Relaxed structures from a DFT study of the aqueous cleavage of the Si-O bond of SiF3-OSi(OH)F2 (a cluster model of SiO2) by acid hydrolysis with H3O⁺; 3 further explicit waters

They can include metastable forms and fragments. Learned potentials proposed many of the starting structures.

The reactants' complex (5 F, 10 H, 6 O and 2 Si atoms, charge +1, singlet), relaxed in B3LYP-D4 in a continuum of water:
23
pbc="F F F"
O 2.277 -0.214 -0.178
Si 1.609 -0.373 1.258
F 1.059 1.015 1.825
F 2.721 -0.821 2.299
O 0.396 -1.428 1.311
Si -0.789 -2.429 0.976
F -1.916 -2.439 2.082
F -1.427 -2.215 -0.454
F -0.21 -3.907 0.955
O -2.038 0.191 0.885
O 0.506 3.151 -0.269
O -0.987 1.285 -1.19
O 0.66 -0.459 -2.28
H 1.734 -0.315 -1.009
H -3.004 0.116 0.818
H -1.879 0.718 1.685
H -0.405 0.599 -1.644
H 0.915 2.819 0.548
H 1.25 3.374 -0.852
H -0.372 2.037 -0.847
H -1.424 0.85 -0.372
H 0.308 -1.357 -2.398
H 1.015 -0.199 -3.147

The products' complex (5 F, 10 H, 6 O and 2 Si atoms, charge +1, singlet), relaxed in B3LYP-D4 in a continuum of water:
23
pbc="F F F"
O 0.179 1.737 -1.436
Si -0.612 2.431 -0.193
F 0.199 3.694 0.34
F -1.982 3.04 -0.744
O -0.821 1.429 1.023
Si 2.063 -0.034 1.973
F 3.484 -0.622 2.355
F 2.351 1.329 1.214
F 1.318 0.324 3.325
O -1.309 -1.165 0.955
O -1.397 -1.994 -1.67
O 1.266 -1.085 1.078
O 0.872 -0.796 -1.591
H 0.294 2.205 -2.281
H -1.148 0.489 0.951
H -1.52 -1.55 0.072
H -1.886 -1.593 1.607
H -1.378 -2.94 -1.894
H -2.048 -1.593 -2.27
H 0.258 -1.203 1.141
H 1.193 -0.986 -0.667
H -0.018 -1.303 -1.694
H 0.642 0.185 -1.594

An intermediate (5 F, 10 H, 6 O and 2 Si atoms, charge +1, singlet), relaxed in B3LYP-D4 in a continuum of water:
23
pbc="F F F"
O -1.056 -0.415 2.267
Si -1.201 -1.676 1.26
F -0.561 -2.984 1.903
F -2.734 -2.037 1.03
O -0.482 -1.275 -0.094
Si 0.041 -1.553 -1.627
F -0.539 -3.104 -1.708
F -0.897 -1.068 -2.852
F 1.568 -2.042 -1.834
O 0.195 1.753 1.337
O -1.013 2.066 -0.946
O 0.745 0.18 -1.681
O 2.391 0.779 0.34
H -1.447 -0.401 3.156
H 1.101 1.404 1.031
H -0.327 1.955 0.486
H -0.275 0.989 1.783
H -1.946 1.793 -0.953
H -0.989 2.946 -1.357
H 1.46 0.363 -1.008
H 0.071 0.903 -1.543
H 3.125 1.399 0.192
H 2.771 0.024 0.82

An intermediate (5 F, 10 H, 6 O and 2 Si atoms, charge +1, singlet), relaxed in B3LYP-D4 in a continuum of water:
23
pbc="F F F"
O 1.505 -0.964 -2.016
Si 2.492 -1.162 -0.741
F 4.013 -1.023 -1.193
F 2.367 -2.65 -0.183
O 2.132 -0.081 0.348
Si 1.325 0.604 1.624
F 2.002 1.925 2.285
F 0.475 1.647 0.538
F 2.092 -0.384 2.745
O -0.178 0.028 2.106
O -2.666 -0.196 -1.153
O -2.497 0.547 1.348
O -0.4 0.886 -1.768
H 1.546 -1.531 -2.805
H -0.103 1.275 -0.892
H -1.507 0.355 1.655
H -0.171 -0.642 2.808
H -2.698 -1.163 -1.257
H -3.439 0.15 -1.635
H -2.654 1.509 1.394
H -2.606 0.262 0.38
H 0.269 0.172 -1.989
H -1.299 0.435 -1.598

An intermediate (5 F, 10 H, 6 O and 2 Si atoms, charge +1, singlet), relaxed in B3LYP-D4 in a continuum of water:
23
pbc="F F F"
O 2.327 1.185 -0.301
Si 1.553 0.276 -1.36
F 0.719 1.124 -2.414
F 2.619 -0.541 -2.201
O 0.499 -0.748 -0.612
Si -1.015 -1.713 -1.35
F -2.272 -2.547 -2.008
F -0.535 -2.927 -0.409
F -0.249 -1.533 -2.76
O -1.936 -0.5 -0.711
O 0.705 -1 1.879
O 0.645 1.743 1.741
O -1.577 1.75 0.514
H 1.83 1.55 0.478
H -1.67 0.853 0.035
H -2.896 -0.595 -0.839
H 0.764 2.391 2.455
H 1.49 -1.504 2.153
H -0.057 -1.467 2.264
H 0.6 -0.881 0.433
H 0.701 0.846 2.141
H -1.568 2.452 -0.163
H -0.676 1.786 1.034
